Relaxed crystal structures

TiMo (Cmmm), relaxed in revTPSS:
{"group": "Cmmm", "cell": {"a": 3.152, "b": 4.623, "c": 4.274}, "sites": [["Ti", "2a", 0, 0, 0], ["Mo", "2c", 0.5, 0, 0.5]]}
